Relaxed structures: R-3m RbLaO2(0001) on F-43m BAs(111)B

6 cells of RbLaO2(0001) on 8 of BAs(111)B, with [1-100] along [10-1]; the film is strained by +4.9% and +4.9% in the plane and −3.8% along its normal. The learned potential PET-MAD placed the film on the substrate, for up to three pairs of terminations. DFT then relaxed up to 6 Å on each side of the interface, with the rest of the substrate held and the rest of the film rigid, and the same atoms of each slab alone.

The interface (64 As, 64 B, 18 La, 36 O and 18 Rb atoms), relaxed in r2SCAN+rVV10:
200
Lattice="6.7606 0 0 0 11.7097 0 0 0 57.6" pbc="T T F"
As 5.098 2.957 7.292
As 1.717 8.812 7.292
B 3.592 2.073 8.78
B 6.554 2.083 8.791
B 5.088 4.651 8.844
B 0.211 7.928 8.78
B 3.174 7.938 8.791
B 1.708 10.505 8.844
B 1.708 4.896 9.075
B 5.089 10.751 9.075
As 0.042 0.033 9.304
As 3.377 0.029 9.303
As 1.701 2.927 9.304
As 3.423 5.888 9.304
As 6.758 5.883 9.303
As 5.081 8.782 9.304
As 5.051 2.939 9.937
As 1.671 8.794 9.937
B 0.003 0.014 11.508
B 3.379 0.015 11.507
B 1.688 2.916 11.525
B 3.383 5.869 11.508
B 6.76 5.87 11.507
B 5.068 8.77 11.525
B 5.074 2.915 11.856
B 1.693 8.77 11.856
As 1.693 0.97 12.226
As 5.073 6.825 12.226
As 5.07 0.942 12.287
As 0.022 3.932 12.284
As 3.355 3.919 12.279
As 1.689 6.797 12.287
As 3.402 9.787 12.284
As 6.735 9.773 12.279
B 1.69 0.976 14.341
B 5.07 0.976 14.341
B 0 3.903 14.341
B 3.38 3.903 14.341
B 1.69 6.831 14.341
B 5.07 6.831 14.341
B 0 9.758 14.341
B 3.38 9.758 14.341
As 0 1.952 15.031
As 3.38 1.952 15.031
As 1.69 4.879 15.031
As 5.07 4.879 15.031
As 0 7.807 15.031
As 3.38 7.807 15.031
As 1.69 10.734 15.031
As 5.07 10.734 15.031
B 0 1.952 17.101
B 3.38 1.952 17.101
B 1.69 4.879 17.101
B 5.07 4.879 17.101
B 0 7.807 17.101
B 3.38 7.807 17.101
B 1.69 10.734 17.101
B 5.07 10.734 17.101
As 0 0 17.791
As 3.38 0 17.791
As 1.69 2.927 17.791
As 5.07 2.927 17.791
As 0 5.855 17.791
As 3.38 5.855 17.791
As 1.69 8.782 17.791
As 5.07 8.782 17.791
B 0 0 19.861
B 3.38 0 19.861
B 1.69 2.927 19.861
B 5.07 2.927 19.861
B 0 5.855 19.861
B 3.38 5.855 19.861
B 1.69 8.782 19.861
B 5.07 8.782 19.861
As 1.69 0.976 20.551
As 5.07 0.976 20.551
As 0 3.903 20.551
As 3.38 3.903 20.551
As 1.69 6.831 20.551
As 5.07 6.831 20.551
As 0 9.758 20.551
As 3.38 9.758 20.551
B 1.69 0.976 22.621
B 5.07 0.976 22.621
B 0 3.903 22.621
B 3.38 3.903 22.621
B 1.69 6.831 22.621
B 5.07 6.831 22.621
B 0 9.758 22.621
B 3.38 9.758 22.621
As 0 1.952 23.311
As 3.38 1.952 23.311
As 1.69 4.879 23.311
As 5.07 4.879 23.311
As 0 7.807 23.311
As 3.38 7.807 23.311
As 1.69 10.734 23.311
As 5.07 10.734 23.311
B 3.381 1.952 25.264
B 0.001 7.805 25.26
B 0.001 1.944 25.434
B 1.699 4.881 25.429
B 5.062 4.881 25.43
B 3.381 7.793 25.43
B 1.684 10.736 25.433
B 5.077 10.735 25.433
As 3.382 0.057 26.08
As 1.739 2.901 26.076
As 5.023 2.901 26.076
As 0.001 5.907 26.064
As 3.38 5.852 26.145
As 1.644 8.75 26.07
As 5.118 8.749 26.071
As 0 11.708 26.138
B 0.001 6.763 27.946
B 3.382 0.939 27.963
B 2.488 2.492 27.967
B 4.274 2.492 27.967
B 0.895 8.306 27.952
B 5.864 8.303 27.954
B 3.381 5.846 28.203
B 0.001 11.691 28.189
As 1.639 0.969 29.188
As 5.125 0.97 29.189
As 3.38 3.962 29.219
As 1.74 6.788 29.185
As 5.021 6.786 29.187
As -0.001 9.806 29.154
Rb 6.687 3.866 31.871
Rb 0.032 7.804 32.121
Rb 0.032 11.657 32.164
O 1.17 1.924 33.933
O 1.171 5.801 33.922
O 1.191 9.722 33.979
O 4.799 3.862 34.078
O 4.785 7.78 34.15
O 4.786 11.657 34.16
La 2.447 3.863 34.891
La 2.47 7.766 34.952
La 2.473 11.668 34.961
La 5.821 1.935 35.12
La 5.823 5.796 35.109
La 5.822 9.714 35.166
O 3.492 1.924 36.137
O 3.49 5.805 36.13
O 0.239 3.865 36.234
O 3.496 9.715 36.175
O 0.261 7.755 36.251
O 0.263 11.677 36.257
Rb 1.321 1.91 38.166
Rb 4.701 3.862 38.166
Rb 1.321 5.813 38.166
Rb 4.701 7.765 38.166
Rb 1.321 9.717 38.166
Rb 4.701 11.668 38.166
O 5.829 1.91 40.178
O 2.448 3.861 40.178
O 5.829 5.813 40.178
O 2.448 7.765 40.178
O 5.829 9.716 40.178
O 2.448 11.668 40.178
La 3.575 1.91 41.288
La 0.195 3.862 41.288
La 3.575 5.814 41.288
La 0.195 7.765 41.288
La 3.575 9.717 41.288
La 0.195 11.668 41.288
O 1.321 1.909 42.397
O 4.702 3.861 42.397
O 1.321 5.812 42.397
O 4.702 7.764 42.397
O 1.321 9.716 42.397
O 4.702 11.667 42.397
Rb 5.828 1.91 44.41
Rb 2.448 3.862 44.41
Rb 5.828 5.813 44.41
Rb 2.448 7.765 44.41
Rb 5.828 9.717 44.41
Rb 2.448 11.668 44.41
O 3.659 1.904 46.436
O 0.134 3.856 46.361
O 3.659 5.807 46.436
O 0.134 7.759 46.361
O 3.659 9.71 46.436
O 0.134 11.662 46.361
La 1.335 1.908 47.44
La 1.335 5.811 47.44
La 1.335 9.714 47.44
La 4.683 3.855 47.617
La 4.683 7.759 47.617
La 4.683 11.662 47.617
O 2.372 3.855 48.504
O 2.372 7.758 48.504
O 2.372 11.661 48.504
O 5.975 1.909 48.711
O 5.975 5.812 48.711
O 5.975 9.715 48.711
Rb 0.381 3.861 50.412
Rb 0.381 7.764 50.412
Rb 0.381 11.667 50.412

The strained slab of R-3m RbLaO2(0001) alone (18 La, 36 O and 18 Rb atoms), relaxed in r2SCAN+rVV10:
72
Lattice="6.7606 0 0 0 11.7097 0 0 0 32" pbc="T T F"
Rb 0.032 3.842 6.915
Rb 0.034 7.745 6.916
Rb 0.033 11.649 6.915
O 1.161 1.891 8.534
O 1.161 5.793 8.534
O 1.161 9.697 8.534
O 4.807 3.848 8.771
O 4.808 7.751 8.771
O 4.808 11.655 8.771
La 2.488 3.854 9.657
La 2.489 7.757 9.657
La 2.488 11.66 9.657
La 5.832 1.895 9.851
La 5.833 5.798 9.851
La 5.833 9.701 9.85
O 3.494 1.893 10.822
O 3.494 5.797 10.822
O 3.494 9.7 10.822
O 0.284 3.848 10.911
O 0.284 7.751 10.911
O 0.285 11.654 10.911
Rb 1.337 1.895 12.881
Rb 4.718 3.846 12.881
Rb 1.337 5.798 12.881
Rb 4.718 7.749 12.881
Rb 1.337 9.701 12.881
Rb 4.718 11.653 12.881
O 5.845 1.894 14.892
O 2.465 3.846 14.892
O 5.845 5.797 14.892
O 2.465 7.749 14.892
O 5.845 9.701 14.892
O 2.465 11.652 14.892
La 3.592 1.895 16.002
La 0.211 3.846 16.002
La 3.592 5.798 16.002
La 0.211 7.75 16.002
La 3.592 9.701 16.002
La 0.211 11.653 16.002
O 1.338 1.894 17.112
O 4.718 3.845 17.112
O 1.338 5.797 17.112
O 4.718 7.748 17.112
O 1.338 9.7 17.112
O 4.718 11.652 17.112
Rb 5.845 1.895 19.125
Rb 2.464 3.846 19.125
Rb 5.845 5.798 19.125
Rb 2.464 7.749 19.125
Rb 5.845 9.701 19.125
Rb 2.464 11.653 19.125
O 0.15 3.84 21.076
O 0.15 7.743 21.076
O 0.15 11.646 21.076
O 3.675 1.888 21.151
O 3.675 5.792 21.151
O 3.675 9.695 21.151
La 1.352 1.892 22.155
La 1.352 5.795 22.155
La 1.352 9.698 22.155
La 4.7 3.84 22.332
La 4.7 7.743 22.332
La 4.7 11.646 22.332
O 2.389 3.839 23.219
O 2.389 7.742 23.219
O 2.389 11.646 23.219
O 5.992 1.893 23.426
O 5.992 5.796 23.426
O 5.992 9.7 23.426
Rb 0.398 3.845 25.127
Rb 0.398 7.748 25.127
Rb 0.398 11.651 25.127

The interface (64 As, 64 B, 18 La, 36 O and 18 Rb atoms), relaxed in r2SCAN+rVV10:
200
Lattice="6.7606 0 0 0 11.7097 0 0 0 56" pbc="T T F"
B 1.694 1.057 7.375
B 0.07 3.866 7.374
B 3.316 3.871 7.376
B 5.074 6.912 7.375
B 3.451 9.72 7.374
B 6.696 9.726 7.376
As 3.495 1.893 7.515
As 6.648 1.885 7.517
As 1.692 5.016 7.516
As 0.115 7.748 7.515
As 3.268 7.74 7.517
As 5.073 10.87 7.516
As 5.074 4.883 7.577
As 1.694 10.738 7.577
B 3.39 1.949 9.666
B 6.756 1.949 9.665
B 1.693 4.89 9.664
B 5.074 4.881 9.722
B 0.009 7.804 9.666
B 3.376 7.804 9.665
B 1.694 10.736 9.722
B 5.074 10.744 9.664
As 3.387 0.005 10.371
As 6.76 0.005 10.371
As 1.693 2.931 10.357
As 5.073 2.926 10.371
As 0.007 5.86 10.371
As 3.38 5.86 10.371
As 1.693 8.781 10.371
As 5.073 8.786 10.357
B 0 0 12.428
B 3.38 0 12.428
B 1.69 2.927 12.428
B 5.07 2.927 12.428
B 0 5.855 12.428
B 3.38 5.855 12.428
B 1.69 8.782 12.428
B 5.07 8.782 12.428
As 1.69 0.976 13.118
As 5.07 0.976 13.118
As 0 3.903 13.118
As 3.38 3.903 13.118
As 1.69 6.831 13.118
As 5.07 6.831 13.118
As 0 9.758 13.118
As 3.38 9.758 13.118
B 1.69 0.976 15.188
B 5.07 0.976 15.188
B 0 3.903 15.188
B 3.38 3.903 15.188
B 1.69 6.831 15.188
B 5.07 6.831 15.188
B 0 9.758 15.188
B 3.38 9.758 15.188
As 0 1.952 15.878
As 3.38 1.952 15.878
As 1.69 4.879 15.878
As 5.07 4.879 15.878
As 0 7.807 15.878
As 3.38 7.807 15.878
As 1.69 10.734 15.878
As 5.07 10.734 15.878
B 0 1.952 17.948
B 3.38 1.952 17.948
B 1.69 4.879 17.948
B 5.07 4.879 17.948
B 0 7.807 17.948
B 3.38 7.807 17.948
B 1.69 10.734 17.948
B 5.07 10.734 17.948
As 0 0 18.638
As 3.38 0 18.638
As 1.69 2.927 18.638
As 5.07 2.927 18.638
As 0 5.855 18.638
As 3.38 5.855 18.638
As 1.69 8.782 18.638
As 5.07 8.782 18.638
B 0 0 20.708
B 3.38 0 20.708
B 1.69 2.927 20.708
B 5.07 2.927 20.708
B 0 5.855 20.708
B 3.38 5.855 20.708
B 1.69 8.782 20.708
B 5.07 8.782 20.708
As 1.69 0.976 21.398
As 5.07 0.976 21.398
As 0 3.903 21.398
As 3.38 3.903 21.398
As 1.69 6.831 21.398
As 5.07 6.831 21.398
As 0 9.758 21.398
As 3.38 9.758 21.398
B 1.71 0.965 23.46
B 5.051 0.966 23.461
B 0 3.929 23.454
B 3.379 3.902 23.494
B 1.707 6.821 23.461
B 5.05 6.823 23.46
B 0 9.786 23.46
B 3.379 9.756 23.496
As 0.002 1.955 24.025
As 6.76 7.813 24.031
As 3.379 1.948 24.194
As 1.684 4.88 24.193
As 5.074 4.882 24.187
As 3.377 7.803 24.195
As 1.687 10.737 24.201
As 5.072 10.736 24.196
B 0.004 1.962 25.978
B 6.76 7.822 25.987
B 3.377 1.855 26.295
B 1.702 4.926 26.289
B 5.049 4.935 26.278
B 3.372 7.703 26.296
B 1.709 10.785 26.303
B 5.046 10.788 26.294
As 5.093 2.93 26.934
As 6.758 0.049 26.956
As 1.674 2.93 26.975
As 6.757 5.902 26.952
As 1.676 8.783 26.986
As 5.078 8.78 26.965
As 3.373 5.808 27.146
As 3.379 11.682 27.167
B 0 1.968 27.695
B 0 7.819 27.7
Rb 4.147 2.453 30.384
Rb 4.389 6.41 30.439
Rb 4.33 10.305 30.404
O 5.407 0.552 32.158
O 5.417 4.419 32.16
O 5.444 8.368 32.179
O 2.265 2.495 32.379
O 2.3 6.402 32.372
O 2.294 10.302 32.362
La 6.703 2.499 33.193
La 6.743 6.402 33.236
La 6.729 10.302 33.223
La 3.305 0.54 33.412
La 3.313 4.446 33.403
La 3.322 8.354 33.402
O 0.977 0.529 34.406
O 0.977 4.465 34.405
O 0.99 8.346 34.41
O 4.505 2.496 34.504
O 4.523 6.4 34.497
O 4.511 10.303 34.505
Rb 5.575 0.544 36.44
Rb 2.195 2.496 36.44
Rb 5.575 4.448 36.44
Rb 2.195 6.399 36.44
Rb 5.575 8.351 36.44
Rb 2.195 10.303 36.44
O 3.322 0.544 38.452
O 6.702 2.496 38.452
O 3.322 4.447 38.452
O 6.702 6.399 38.452
O 3.322 8.351 38.452
O 6.702 10.302 38.452
La 1.069 0.545 39.562
La 4.449 2.496 39.562
La 1.069 4.448 39.562
La 4.449 6.4 39.562
La 1.069 8.351 39.562
La 4.449 10.303 39.562
O 5.575 0.543 40.672
O 2.195 2.495 40.672
O 5.575 4.447 40.672
O 2.195 6.398 40.672
O 5.575 8.35 40.672
O 2.195 10.302 40.672
Rb 3.322 0.544 42.685
Rb 6.702 2.496 42.685
Rb 3.322 4.448 42.685
Rb 6.702 6.399 42.685
Rb 3.322 8.351 42.685
Rb 6.702 10.303 42.685
O 4.388 2.49 44.636
O 4.388 6.393 44.636
O 4.388 10.296 44.636
O 1.152 0.538 44.711
O 1.152 4.441 44.711
O 1.152 8.345 44.711
La 5.59 0.542 45.715
La 5.59 4.445 45.715
La 5.59 8.348 45.715
La 2.177 2.49 45.892
La 2.177 6.393 45.892
La 2.177 10.296 45.892
O 6.626 2.489 46.779
O 6.626 6.393 46.779
O 6.626 10.296 46.779
O 3.469 0.543 46.986
O 3.469 4.446 46.986
O 3.469 8.35 46.986
Rb 4.635 2.495 48.687
Rb 4.635 6.398 48.687
Rb 4.635 10.301 48.687
